Relaxed point defects in BiAuO3 (Pnma)

Each is one defect in a periodic cell, named by the atoms that it adds and removes. Nearby atoms may have rearranged, and its site needn't be the most stable one. Unless it was free, the lattice is the bulk crystal's, which may come from another functional.

Bi in place of one O atom (Au16Bi17O47, charge +3), loosely relaxed in r2SCAN+rVV10:
80
Lattice="0 0 -11.1802 7.4579 6.9348 -5.5901 7.4579 -6.9348 -5.5901" pbc="T T T"
O 13.905 0.313 -20.725
Au 11.183 -0.019 -19.535
O 10.646 1.734 -18.669
O 12.151 -0.325 -17.816
Au 7.695 -0.064 -16.9
Au 14.745 -0.016 -16.865
Au 7.691 3.526 -16.896
Bi 10.647 -1.788 -16.774
Bi 11.868 1.734 -16.637
O 8.114 -1.813 -15.995
O 8.107 5.276 -15.995
O 10.494 -3.876 -15.847
O 10.315 0.274 -15.633
O 10.309 3.187 -15.626
O 6.453 -3.782 -15.13
O 6.805 0.333 -15.148
O 13.841 0.269 -15.114
O 6.806 3.129 -15.139
O 11.693 -1.838 -14.701
Bi 7.938 -5.206 -14.265
Bi 8.5 1.735 -14.059
Bi 6.817 -1.725 -13.956
Bi 6.811 5.19 -13.955
Au 3.725 -3.448 -13.944
Au 11.25 -0.066 -13.895
O 10.762 1.732 -13.054
O 8.297 -3.204 -13
O 8.476 -0.383 -12.987
O 3.119 1.732 -13.048
O 8.474 3.85 -12.99
O 4.791 -0.336 -12.384
O 4.798 3.801 -12.391
O 6.738 -5.201 -12.165
O 4.693 -3.142 -12.224
O 7.09 1.735 -12.202
O 12.113 -0.437 -12.118
Au 7.289 -3.451 -11.277
Au 7.49 -0.006 -11.285
Au 14.881 0.009 -11.284
Au 7.492 3.475 -11.283
Bi 3.187 -1.684 -11.182
Bi 10.429 -1.651 -11.227
Bi 4.615 1.734 -11.215
Bi 11.895 1.736 -11.024
O 7.935 -1.752 -10.394
O 7.934 5.222 -10.392
O 3.044 0.403 -10.257
O 10.217 0.32 -10.096
O 10.215 3.145 -10.092
O 9.882 -3.747 -9.933
O 6.56 0.335 -9.554
O 6.564 3.133 -9.552
O 6.387 -3.732 -9.526
O 11.672 -1.769 -9.273
O 4.237 -1.633 -9.107
Bi 8.24 1.732 -8.661
Bi 8.008 -5.204 -8.519
Au 11.093 -3.476 -8.365
Bi 6.758 -1.697 -8.392
Au 3.783 0.394 -8.427
Au 3.785 3.065 -8.43
Bi 6.756 5.165 -8.39
Au 3.793 -3.404 -8.302
O 8.462 -0.329 -7.52
O 8.453 3.792 -7.517
O 8.317 -3.16 -7.43
O 0.838 -0.267 -7.407
O 6.766 -5.203 -6.536
O 4.659 -3.032 -6.526
O 4.211 0.294 -6.417
O 7.042 1.731 -6.446
O 4.219 3.156 -6.424
Bi 2.435 1.737 -5.995
Au 7.424 -3.479 -5.693
Bi 2.972 -1.813 -5.639
Bi 5.321 1.729 -4.874
O 2.427 0.282 -4.343
O 4.215 -1.699 -3.682
Au 3.633 0.006 -2.774
O 0.864 -0.311 -1.839

Bi in place of one O atom (Au16Bi17O47, charge -1), loosely relaxed in r2SCAN+rVV10:
80
Lattice="0 0 -11.1802 7.4579 6.9348 -5.5901 7.4579 -6.9348 -5.5901" pbc="T T T"
O 13.824 0.427 -20.607
Au 11.146 -0.061 -19.516
O 10.568 1.695 -18.683
O 12.019 -0.341 -17.75
Au 7.985 3.621 -17.08
Au 14.672 -0.023 -16.786
Au 7.418 -6.831 -16.711
Bi 10.581 -1.852 -16.653
Bi 11.78 1.72 -16.668
O 8.064 -1.84 -15.944
O 10.166 0.355 -15.601
O 10.203 3.09 -15.62
O 8.249 5.611 -15.62
O 10.388 -3.871 -15.518
O 6.742 0.352 -15.227
O 6.998 3.224 -15.235
O 6.434 -3.773 -15.112
O 13.871 0.3 -14.984
O 11.847 -1.604 -14.889
Bi 7.961 -5.142 -14.231
Bi 8.446 1.71 -14.144
Bi 6.754 -1.67 -13.985
Bi 6.93 5.195 -13.977
Au 11.246 0.032 -13.943
Au 3.665 3.408 -13.91
O 8.204 -3.179 -13.016
O 8.431 -0.404 -13.039
O 3.092 1.694 -13.023
O 10.645 1.734 -12.975
O 8.489 3.848 -12.906
O 4.763 -0.335 -12.351
O 4.613 -3.199 -12.242
O 12.165 -0.353 -12.189
O 7.004 1.702 -12.201
O 4.623 3.753 -12.216
O 6.705 -5.21 -12.118
Au 7.293 -3.476 -11.262
Bi 10.597 -1.718 -11.272
Au 7.464 -0.046 -11.317
Au 7.404 3.436 -11.262
Bi 3.13 -1.666 -11.143
Bi 4.505 1.717 -10.972
Bi 11.868 1.714 -11.021
O 7.955 -1.783 -10.403
O 7.826 5.181 -10.36
O 10.193 -3.846 -10.073
O 3.001 0.331 -10.147
O 10.291 0.277 -10.128
O 10.197 3.106 -10.144
O 6.455 0.261 -9.628
O 6.403 3.056 -9.562
O 6.462 -3.81 -9.499
O 4.378 -1.888 -9.344
O 11.7 -1.803 -9.223
Bi 8.074 1.68 -8.62
Bi 8.039 -5.285 -8.45
Au 3.785 -3.491 -8.357
Bi 6.694 -1.762 -8.441
Au 11.124 3.444 -8.374
Bi 6.71 5.114 -8.301
Au 3.705 0.243 -8.249
Au 3.794 3.237 -8.079
O 8.499 3.796 -7.846
O 8.426 -0.47 -7.571
O 8.297 -3.212 -7.411
O 0.837 -0.251 -7.278
O 6.821 1.43 -6.709
O 4.646 -3.023 -6.584
O 6.716 -5.196 -6.547
O 4.818 3.748 -6.38
O 4.172 0.246 -6.234
Bi 2.392 1.505 -5.99
Au 7.556 -0.179 -5.81
Au 7.39 -3.493 -5.679
Bi 2.927 -1.884 -5.659
Bi 5.45 2.062 -5.086
O 2.299 0.169 -4.263
O 4.177 -1.734 -3.68
Au 3.621 -0.016 -2.76
O 0.846 -0.303 -1.67

Bi in place of one O atom (Au16Bi17O47, charge -3), loosely relaxed in r2SCAN+rVV10:
80
Lattice="0 0 -11.1802 7.4579 6.9348 -5.5901 7.4579 -6.9348 -5.5901" pbc="T T T"
O 13.806 0.42 -20.598
Au 11.204 -0.056 -19.552
O 10.627 1.677 -18.678
O 12.131 -0.327 -17.809
Au 7.433 -6.869 -16.669
Bi 10.647 -1.806 -16.719
Bi 11.906 1.765 -16.713
Au 7.755 3.464 -16.742
Au 14.55 0.072 -16.596
O 8.113 -1.81 -15.997
O 10.345 -3.834 -15.664
O 10.244 0.361 -15.664
O 10.242 3.086 -15.641
O 8.238 5.599 -15.517
O 6.754 0.369 -15.312
O 6.425 -3.71 -15.198
O 11.917 -1.606 -14.952
O 6.813 3.251 -14.906
O 13.835 0.298 -14.709
Bi 7.887 -5.087 -14.219
Bi 6.783 -1.628 -14.076
Bi 8.411 1.741 -14.149
Au 11.275 0.013 -13.985
Au 3.633 -0.011 -13.901
Au 3.732 3.419 -13.921
Bi 6.936 5.277 -13.787
O 8.323 -3.003 -13.158
O 8.435 -0.339 -13.113
O 3.141 1.724 -13.004
O 10.648 1.705 -13.006
O 8.562 3.855 -12.772
O 6.546 -4.821 -12.534
O 4.734 -0.333 -12.283
O 6.96 1.684 -12.255
O 4.506 -3.117 -12.194
O 12.172 -0.374 -12.21
O 4.704 3.788 -12.232
Au 7.31 -3.335 -11.459
Au 7.496 -0.037 -11.368
Bi 10.621 -1.733 -11.3
Au 7.465 3.324 -11.158
Bi 3.059 -1.663 -11.1
Bi 11.894 1.719 -11.061
Bi 4.503 1.715 -10.984
O 8.051 -1.752 -10.438
O 10.319 0.262 -10.152
O 10.305 -3.87 -10.094
O 3 0.361 -10.132
O 10.249 3.059 -10.13
O 8.082 4.883 -10.125
O 6.488 -3.791 -9.701
O 6.497 0.23 -9.678
O 6.412 2.958 -9.487
O 4.341 -1.867 -9.311
O 11.77 -1.801 -9.252
Bi 8.091 1.626 -8.586
Bi 6.714 -1.805 -8.539
Bi 8.03 -5.352 -8.449
Au 3.778 -3.502 -8.359
Au 11.11 3.449 -8.35
Bi 6.788 5.032 -8.275
Au 3.666 0.3 -8.221
Au 3.701 3.242 -8.202
O 8.456 -0.518 -7.621
O 8.289 -3.221 -7.491
O 8.404 3.586 -7.456
O 0.812 -0.121 -7.131
O 6.648 1.224 -6.938
O 4.606 -3.065 -6.578
O 6.763 -5.218 -6.527
O 4.762 3.734 -6.524
O 4.069 0.322 -6.196
Au 7.546 -0.199 -5.889
Bi 2.207 1.448 -5.925
Au 7.421 -3.471 -5.733
Bi 2.796 -1.913 -5.604
Bi 5.403 2.06 -5.246
O 2.275 0.146 -4.189
O 4.134 -1.734 -3.643
O 0.929 -0.356 -1.602

Bi in place of one O atom (Au16Bi17O47, charge +2, atomic moments summing to 0.9 μB), loosely relaxed in r2SCAN+rVV10:
80
Lattice="0 0 -11.1802 7.4579 6.9348 -5.5901 7.4579 -6.9348 -5.5901" pbc="T T T"
O 13.936 0.318 -20.723
Au 11.184 -0.023 -19.537
O 10.649 1.733 -18.68
O 12.163 -0.324 -17.826
Au 7.685 -0.059 -16.91
Au 14.758 -0.012 -16.881
Au 7.684 3.525 -16.908
Bi 10.659 -1.79 -16.753
Bi 11.874 1.733 -16.647
O 8.106 -1.807 -16.007
O 8.106 5.274 -16.007
O 10.446 -3.848 -15.8
O 10.297 0.321 -15.636
O 10.294 3.139 -15.632
O 6.481 -3.787 -15.13
O 6.812 0.326 -15.148
O 13.853 0.28 -15.133
O 6.817 3.141 -15.14
O 11.75 -1.75 -14.776
Bi 7.999 -5.202 -14.288
Bi 8.508 1.733 -14.068
Bi 6.826 -1.731 -13.965
Bi 6.826 5.201 -13.963
Au 3.727 -3.446 -13.947
Au 11.261 -0.03 -13.914
O 8.316 -3.201 -13.011
O 8.473 -0.388 -12.999
O 3.089 1.732 -13.024
O 10.725 1.73 -13.011
O 8.475 3.856 -12.997
O 4.771 -0.322 -12.357
O 4.773 3.789 -12.36
O 6.765 -5.201 -12.185
O 4.708 -3.144 -12.237
O 7.068 1.734 -12.214
O 12.119 -0.439 -12.134
Au 7.303 -3.455 -11.292
Au 7.479 -0.004 -11.301
Au 14.888 0.01 -11.293
Au 7.48 3.473 -11.299
Bi 3.203 -1.683 -11.162
Bi 10.449 -1.668 -11.234
Bi 4.551 1.734 -11.13
Bi 11.888 1.732 -11.026
O 7.929 -1.748 -10.408
O 7.927 5.217 -10.406
O 2.998 0.374 -10.212
O 10.225 0.315 -10.103
O 10.222 3.149 -10.1
O 9.865 -3.753 -9.914
O 6.55 0.339 -9.572
O 6.554 3.129 -9.568
O 6.401 -3.743 -9.544
O 11.67 -1.78 -9.265
O 4.293 -1.722 -9.183
Bi 8.231 1.732 -8.673
Bi 8.019 -5.203 -8.528
Bi 6.733 -1.699 -8.419
Au 3.776 0.353 -8.357
Au 3.777 3.109 -8.36
Bi 6.732 5.168 -8.417
Au 11.076 -3.479 -8.342
Au 3.804 -3.444 -8.323
O 8.442 -0.31 -7.534
O 8.435 3.775 -7.534
O 8.302 -3.154 -7.446
O 0.861 -0.267 -7.415
O 6.766 -5.202 -6.541
O 4.665 -3.035 -6.544
O 7.019 1.733 -6.442
O 4.244 0.279 -6.333
O 4.25 3.18 -6.34
Bi 2.458 1.73 -5.993
Au 7.427 -3.479 -5.703
Bi 2.991 -1.807 -5.647
Bi 5.313 1.735 -4.825
O 2.401 0.278 -4.321
O 4.213 -1.691 -3.677
Au 3.616 0.007 -2.753
O 0.849 -0.315 -1.854

Bi in place of one O atom (Au16Bi17O47, charge -2, atomic moments summing to 0.9 μB), loosely relaxed in r2SCAN+rVV10:
80
Lattice="0 0 -11.1802 7.4579 6.9348 -5.5901 7.4579 -6.9348 -5.5901" pbc="T T T"
O 13.812 0.427 -20.602
Au 11.163 -0.061 -19.53
O 10.582 1.685 -18.684
O 12.052 -0.328 -17.774
Au 7.952 3.57 -16.993
Au 7.427 -6.838 -16.689
Bi 10.6 -1.844 -16.681
Au 14.632 -0.009 -16.749
Bi 11.822 1.734 -16.686
O 8.08 -1.823 -15.955
O 10.397 -3.847 -15.568
O 10.181 0.363 -15.631
O 10.224 3.088 -15.629
O 8.279 5.635 -15.572
O 6.747 0.374 -15.25
O 6.95 3.24 -15.156
O 6.419 -3.748 -15.124
O 11.884 -1.572 -14.939
O 13.87 0.307 -14.868
Bi 7.912 -5.121 -14.192
Bi 8.443 1.717 -14.138
Bi 6.762 -1.65 -14.008
Au 11.251 0.036 -13.971
Au 3.68 3.405 -13.919
Bi 6.968 5.231 -13.909
O 8.235 -3.094 -13.067
O 8.443 -0.378 -13.058
O 3.116 1.702 -13.012
O 10.639 1.735 -12.986
O 8.502 3.829 -12.861
O 4.751 -0.346 -12.334
O 6.69 -5.088 -12.232
O 4.593 -3.185 -12.243
O 12.15 -0.354 -12.2
O 6.969 1.678 -12.238
O 4.647 3.78 -12.232
Au 7.306 -3.41 -11.323
Bi 10.599 -1.733 -11.282
Au 7.469 -0.041 -11.332
Au 7.409 3.377 -11.22
Bi 3.115 -1.649 -11.135
Bi 4.509 1.723 -10.973
Bi 11.87 1.704 -11.04
O 7.996 -1.749 -10.394
O 7.863 5.075 -10.291
O 10.215 -3.869 -10.077
O 3.03 0.33 -10.136
O 10.305 0.262 -10.144
O 10.194 3.085 -10.141
O 6.447 0.247 -9.654
O 6.492 -3.802 -9.551
O 6.388 3.011 -9.527
O 4.404 -1.905 -9.37
O 11.715 -1.807 -9.235
Bi 8.061 1.668 -8.613
Bi 8.023 -5.31 -8.458
Bi 6.702 -1.776 -8.468
Au 3.791 -3.49 -8.368
Au 11.118 3.439 -8.371
Bi 6.729 5.107 -8.296
Au 3.724 0.252 -8.227
Au 3.782 3.24 -8.114
O 8.477 3.723 -7.749
O 8.434 -0.474 -7.571
O 8.293 -3.202 -7.417
O 0.884 -0.228 -7.264
O 6.702 1.345 -6.79
O 4.626 -3.017 -6.583
O 6.722 -5.201 -6.538
O 4.806 3.753 -6.416
O 4.127 0.253 -6.199
Bi 2.343 1.457 -5.956
Au 7.538 -0.181 -5.827
Au 7.391 -3.485 -5.683
Bi 2.869 -1.914 -5.643
Bi 5.427 2.082 -5.116
O 2.263 0.151 -4.224
O 4.156 -1.739 -3.676
Au 3.616 -0.02 -2.748
O 0.876 -0.332 -1.636

Bi in place of one Au atom (Au15Bi17O48, charge +2), loosely relaxed in r2SCAN+rVV10:
80
Lattice="0 0 -11.1802 7.4579 6.9348 -5.5901 7.4579 -6.9348 -5.5901" pbc="T T T"
O 13.967 0.306 -20.681
O 10.694 1.697 -18.761
O 12.12 -0.391 -17.909
Bi 10.461 -1.748 -16.951
Au 7.48 -3.373 -16.693
Au 7.452 0.035 -16.704
Bi 11.892 1.621 -16.741
Au 7.464 3.418 -16.686
O 10.265 -3.785 -15.821
O 8.039 -1.665 -15.804
O 10.297 0.267 -15.782
O 10.333 3.052 -15.829
O 8.091 5.053 -15.718
O 6.523 0.344 -14.964
O 6.516 3.092 -14.951
O 6.579 -3.715 -14.937
O 11.79 -1.756 -14.922
O 14.042 0.31 -14.903
Au 11.167 -3.467 -14.07
Au 11.186 3.461 -14.062
Au 11.233 -0.027 -14.039
Bi 8.13 1.722 -13.995
Bi 8.11 -5.033 -13.821
Bi 6.721 -1.652 -13.811
Bi 6.741 5.126 -13.794
O 3.184 1.716 -13.165
O 10.694 1.717 -13.165
O 8.368 -3.082 -12.782
O 8.36 -0.297 -12.841
O 8.346 3.787 -12.848
O 4.739 -3.216 -12.331
O 4.625 -0.338 -12.281
O 12.171 -0.339 -12.291
O 4.684 3.738 -12.321
O 6.865 1.739 -11.989
O 6.936 -5.167 -11.907
Bi 3.147 -1.96 -11.435
Bi 10.503 -1.728 -11.348
Bi 11.89 1.727 -11.173
Bi 4.437 1.766 -11.208
Au 7.44 0.018 -11.093
Au 7.432 3.468 -11.103
Au 7.44 -3.402 -11.043
Bi 0.496 0.102 -10.933
O 2.552 0.346 -10.326
O 10.25 -3.803 -10.207
O 8.008 -1.685 -10.182
O 10.33 0.326 -10.225
O 10.28 3.13 -10.205
O 8.003 5.187 -10.224
O 11.751 -1.768 -9.356
O 4.177 -1.707 -9.369
O 6.511 0.356 -9.359
O 6.507 3.144 -9.366
O 6.515 -3.744 -9.314
Au 3.533 0.018 -8.527
Au 11.22 -0.032 -8.477
Bi 8.108 -5.091 -8.439
Bi 8.141 1.737 -8.42
Bi 6.713 -1.645 -8.189
Bi 6.7 5.152 -8.232
O 3.065 1.762 -7.598
O 8.379 -3.043 -7.272
O 0.852 -0.295 -7.281
O 8.374 -0.283 -7.265
O 8.382 3.761 -7.247
O 4.55 -0.275 -6.869
O 4.619 -3.109 -6.723
O 4.628 3.774 -6.734
O 7.058 -5.125 -6.383
O 6.874 1.738 -6.437
Bi 2.991 -1.772 -5.755
Bi 4.371 1.723 -5.595
Au 0.009 -0.008 -5.489
O 2.833 0.29 -4.626
O 4.292 -1.751 -3.753
Au 3.778 -3.51 -2.896
Au 3.717 -0.026 -2.867
Au 3.735 3.439 -2.886
O 0.943 -0.386 -1.659

Bi in place of one Au atom (Au15Bi17O48, charge +1, atomic moments summing to 0.9 μB), loosely relaxed in r2SCAN+rVV10:
80
Lattice="0 0 -11.1802 7.4579 6.9348 -5.5901 7.4579 -6.9348 -5.5901" pbc="T T T"
O 13.923 0.294 -20.6
O 10.69 1.702 -18.756
O 12.103 -0.387 -17.89
Bi 10.457 -1.761 -16.937
Au 7.445 -3.368 -16.741
Au 7.463 0.03 -16.707
Au 14.904 -0.007 -16.687
Bi 11.885 1.626 -16.731
Au 7.461 3.435 -16.688
O 10.263 -3.822 -15.809
O 8.045 -1.682 -15.813
O 10.286 0.274 -15.772
O 10.333 3.066 -15.81
O 8.06 5.093 -15.751
O 6.562 -3.73 -14.974
O 6.531 0.341 -14.967
O 6.514 3.101 -14.956
O 11.756 -1.767 -14.921
O 13.969 0.319 -14.949
Au 11.217 -0.035 -14.03
Bi 8.132 1.745 -14
Au 11.202 3.446 -14.045
Bi 8.102 -5.051 -13.837
Bi 6.727 -1.657 -13.827
Bi 6.75 5.181 -13.843
O 10.692 1.708 -13.151
O 3.165 1.705 -13.148
O 8.36 -0.298 -12.855
O 8.363 3.796 -12.852
O 8.367 -3.089 -12.801
O 4.732 -3.208 -12.316
O 4.651 -0.349 -12.299
O 12.171 -0.347 -12.29
O 4.647 3.743 -12.31
O 6.898 1.745 -12.002
O 6.916 -5.167 -11.93
Bi 3.144 -1.936 -11.404
Bi 10.505 -1.738 -11.342
Bi 4.447 1.749 -11.195
Bi 11.91 1.716 -11.161
Au 7.432 -3.402 -11.064
Au 7.453 0.02 -11.104
Au 7.438 3.48 -11.113
Bi 0.553 0.221 -10.927
O 2.755 0.292 -10.291
O 10.251 -3.802 -10.211
O 8.012 -1.69 -10.2
O 10.323 0.308 -10.216
O 10.278 3.134 -10.19
O 7.988 5.201 -10.227
O 6.529 0.351 -9.364
O 6.525 3.142 -9.369
O 6.49 -3.734 -9.345
O 11.74 -1.777 -9.339
O 4.244 -1.741 -9.348
Bi 8.048 -5.129 -8.45
Au 3.635 -0.012 -8.489
Au 11.205 -0.039 -8.462
Au 3.715 3.446 -8.47
Bi 8.143 1.754 -8.42
Bi 6.736 -1.657 -8.201
Bi 6.711 5.18 -8.212
O 3.116 1.728 -7.589
O 8.388 -3.043 -7.296
O 0.878 -0.296 -7.275
O 8.385 -0.28 -7.268
O 8.385 3.775 -7.247
O 4.583 -0.307 -6.778
O 4.618 -3.123 -6.702
O 4.633 3.765 -6.727
O 6.901 -5.061 -6.493
O 6.886 1.738 -6.433
Bi 2.991 -1.771 -5.749
Bi 4.38 1.716 -5.57
O 2.816 0.294 -4.615
O 4.292 -1.748 -3.748
Au 3.772 -3.5 -2.881
Au 3.708 -0.029 -2.861
Au 3.712 3.434 -2.872
O 0.864 -0.358 -1.727

Au in place of one O atom (Au17Bi16O47, charge +3), loosely relaxed in r2SCAN+rVV10:
80
Lattice="0 0 -11.1802 7.4579 6.9348 -5.5901 7.4579 -6.9348 -5.5901" pbc="T T T"
O 14.043 0.32 -20.607
Au 11.224 0.001 -19.525
O 10.607 1.712 -18.675
O 12.081 -0.317 -17.759
Bi 10.502 -1.723 -16.839
Au 7.411 -3.463 -16.716
Bi 11.849 1.749 -16.659
O 7.999 5.184 -15.897
O 7.895 -1.729 -15.824
O 10.311 -3.777 -15.68
O 10.259 0.317 -15.669
O 10.203 3.114 -15.69
O 6.395 0.338 -15.069
O 6.498 -3.803 -14.962
O 14.007 0.337 -15.04
O 6.575 3.087 -15.033
O 11.802 -1.72 -14.861
Bi 8.078 -5.327 -14.057
Bi 6.34 -1.621 -13.951
Au 11.221 -0.003 -13.956
Bi 8.133 1.721 -14.048
Au 11.174 3.451 -13.981
Au 3.765 3.468 -13.941
Bi 6.811 5.138 -13.875
Au 8.906 -2.643 -13.223
O 10.618 1.717 -13.089
O 3.132 1.76 -13.096
O 8.265 -0.409 -12.937
O 8.394 3.736 -12.929
O 4.573 -3.146 -12.256
O 4.565 -0.343 -12.295
O 12.185 -0.302 -12.225
O 4.623 3.786 -12.175
O 6.943 -5.17 -12.083
O 6.896 1.702 -12.053
Bi 2.98 -1.756 -11.26
Au 7.462 -6.924 -11.19
Au 7.482 -3.421 -11.178
Bi 10.734 -1.724 -11.172
Au 7.447 -0.027 -11.155
Au 7.447 3.441 -11.179
Bi 4.385 1.712 -11.104
Bi 11.878 1.781 -11.097
O 8.023 -1.721 -10.255
O 8.008 5.195 -10.327
O 10.235 3.137 -10.183
O 10.402 -3.77 -10.136
O 2.753 0.333 -10.096
O 10.359 0.31 -10.113
O 6.484 -3.755 -9.408
O 6.538 0.309 -9.427
O 6.538 3.132 -9.423
O 4.269 -1.757 -9.282
O 11.85 -1.732 -9.18
Bi 8.092 -5.174 -8.459
Bi 8.142 1.724 -8.461
Au 3.754 -0.019 -8.4
Au 3.887 3.44 -8.406
Au 11.097 3.443 -8.4
Bi 6.749 -1.74 -8.284
Bi 6.803 5.211 -8.312
O 3.275 1.723 -7.521
O 8.289 -3.114 -7.291
O 8.338 -0.357 -7.307
O 0.94 -0.346 -7.345
O 8.397 3.788 -7.332
O 4.673 -3.135 -6.674
O 4.715 -0.37 -6.686
O 4.772 3.775 -6.641
O 6.913 1.722 -6.483
O 6.907 -5.202 -6.447
Bi 3.003 -1.744 -5.746
Au 7.415 -0.014 -5.581
Au 7.47 3.448 -5.603
Au 7.463 6.924 -5.602
Bi 4.456 1.684 -5.511
O 2.789 0.341 -4.627
O 4.15 -1.73 -3.688
Au 3.603 0.027 -2.828
O 0.922 -0.306 -1.751

Au in place of one O atom (Au17Bi16O47, charge -1), loosely relaxed in r2SCAN+rVV10:
80
Lattice="0 0 -11.1802 7.4579 6.9348 -5.5901 7.4579 -6.9348 -5.5901" pbc="T T T"
O 13.964 0.323 -20.792
Au 11.173 -0.017 -19.488
Au 11.105 -3.494 -19.403
O 10.628 1.734 -18.636
O 12.084 -0.336 -17.747
Au 14.854 0.003 -16.957
Bi 10.607 -1.79 -16.653
Bi 11.875 1.731 -16.619
O 8.013 -1.759 -16.043
O 8.012 5.227 -16.045
O 10.246 0.365 -15.622
O 10.244 3.093 -15.62
O 10.262 -3.811 -15.466
O 6.51 -3.79 -15.199
O 13.995 0.33 -15.19
O 6.652 0.354 -15.212
O 6.66 3.111 -15.207
O 11.869 -1.605 -14.868
Bi 8.167 -5.201 -14.342
Bi 8.341 1.734 -14.182
Bi 6.792 -1.73 -14.056
Bi 6.79 5.201 -14.057
Au 3.719 -3.452 -13.898
Au 11.238 0.03 -13.913
Au 3.645 0.02 -13.816
O 8.293 -3.149 -13.127
O 8.395 -0.349 -13.094
O 8.391 3.816 -13.094
O 10.611 1.73 -12.966
O 3.05 1.73 -12.916
O 6.819 -5.202 -12.241
O 4.636 -3.135 -12.16
O 12.147 -0.365 -12.169
O 6.941 1.734 -12.242
O 4.646 -0.27 -12.097
O 4.65 3.731 -12.097
Au 7.396 -3.471 -11.366
Au 7.455 0.001 -11.364
Au 14.898 0.006 -11.356
Au 7.455 3.467 -11.363
Bi 10.576 -1.784 -11.191
Bi 3.149 -1.688 -11.065
Bi 11.891 1.732 -11.015
Bi 4.405 1.73 -10.827
O 7.965 -1.741 -10.48
O 7.967 5.21 -10.48
O 10.285 0.306 -10.081
O 10.282 3.158 -10.077
O 10.071 -3.756 -9.929
O 2.806 0.334 -9.891
O 6.542 -3.793 -9.596
O 6.537 0.335 -9.618
O 6.542 3.137 -9.613
O 4.407 -1.868 -9.275
O 11.688 -1.782 -9.154
Bi 8.204 1.733 -8.692
Bi 8.18 -5.201 -8.624
Bi 6.742 -1.734 -8.487
Bi 6.744 5.206 -8.486
Au 3.78 -3.505 -8.322
Au 3.73 0.158 -8.058
Au 3.739 3.308 -8.048
O 8.408 -0.29 -7.551
O 8.4 3.756 -7.553
O 8.347 -3.144 -7.497
O 0.838 -0.324 -7.537
O 6.851 -5.201 -6.628
O 4.692 -3.109 -6.581
O 6.938 1.733 -6.571
O 4.738 -0.172 -6.297
Au 2.409 1.734 -6.253
O 4.747 3.639 -6.29
Au 7.438 -3.472 -5.766
Au 7.567 -0.014 -5.776
Au 7.567 3.48 -5.775
Bi 3.117 -1.69 -5.603
Bi 4.945 1.732 -5.04
O 2.61 0.279 -4.341
O 4.234 -1.69 -3.568
O 0.898 -0.323 -1.904

Au in place of one O atom (Au17Bi16O47, charge -3), loosely relaxed in r2SCAN+rVV10:
80
Lattice="0 0 -11.1802 7.4579 6.9348 -5.5901 7.4579 -6.9348 -5.5901" pbc="T T T"
O 13.893 0.337 -20.778
Au 11.16 -0.011 -19.47
Au 11.149 3.459 -19.475
Au 11.133 -3.469 -19.336
O 10.606 1.723 -18.598
O 12.079 -0.333 -17.733
Au 14.882 0.018 -16.963
Bi 10.612 -1.801 -16.618
Bi 11.903 1.73 -16.611
O 7.999 -1.751 -16.022
O 7.964 5.211 -15.992
O 10.255 0.363 -15.609
O 10.237 3.066 -15.611
O 10.277 -3.812 -15.45
O 6.452 -3.774 -15.227
O 6.614 0.344 -15.209
O 14.034 0.359 -15.158
O 6.604 3.072 -15.173
O 11.882 -1.592 -14.85
Bi 8.07 -5.203 -14.316
Bi 8.286 1.728 -14.174
Bi 6.757 -1.718 -14.066
Bi 6.785 5.184 -14.023
Au 11.229 0.028 -13.895
Au 11.213 3.407 -13.898
Au 3.658 -0.012 -13.76
O 8.282 -3.098 -13.184
O 8.38 -0.357 -13.099
O 8.364 3.786 -13.063
O 3.104 1.73 -12.852
O 10.58 1.716 -12.941
O 6.745 -5.12 -12.349
O 6.88 1.676 -12.265
O 4.595 -3.142 -12.143
O 12.132 -0.374 -12.148
O 4.661 -0.329 -12.022
O 4.683 3.766 -12.014
Au 7.378 -3.424 -11.42
Au 7.448 -0.019 -11.363
Au 14.876 0.01 -11.331
Au 7.438 3.395 -11.309
Bi 10.577 -1.803 -11.16
Bi 3.126 -1.691 -11.037
Bi 11.886 1.732 -10.998
Bi 4.409 1.713 -10.801
O 8.013 -1.727 -10.446
O 7.958 5.132 -10.422
O 10.276 0.305 -10.065
O 10.264 3.127 -10.065
O 10.167 -3.799 -9.9
O 2.82 0.326 -9.875
O 6.571 -3.794 -9.631
O 6.523 0.301 -9.615
O 6.489 3.064 -9.555
O 4.403 -1.915 -9.273
O 11.686 -1.757 -9.146
Bi 8.155 1.725 -8.659
Bi 8.196 -5.224 -8.626
Bi 6.751 -1.762 -8.495
Bi 6.789 5.209 -8.481
Au 3.725 0.161 -8.039
Au 3.734 3.283 -8.025
O 0.825 -0.345 -7.587
O 8.361 -3.13 -7.502
O 8.388 -0.312 -7.539
O 8.393 3.75 -7.524
O 6.847 -5.184 -6.648
O 4.65 -3.116 -6.562
O 6.912 1.704 -6.597
O 4.696 -0.186 -6.266
Au 2.283 1.718 -6.271
O 4.74 3.625 -6.272
Au 7.418 -3.456 -5.779
Au 7.527 -0.024 -5.775
Au 7.536 3.452 -5.745
Bi 3.069 -1.692 -5.573
Bi 4.83 1.734 -5.015
O 2.618 0.29 -4.293
O 4.205 -1.729 -3.571
O 0.914 -0.339 -1.873
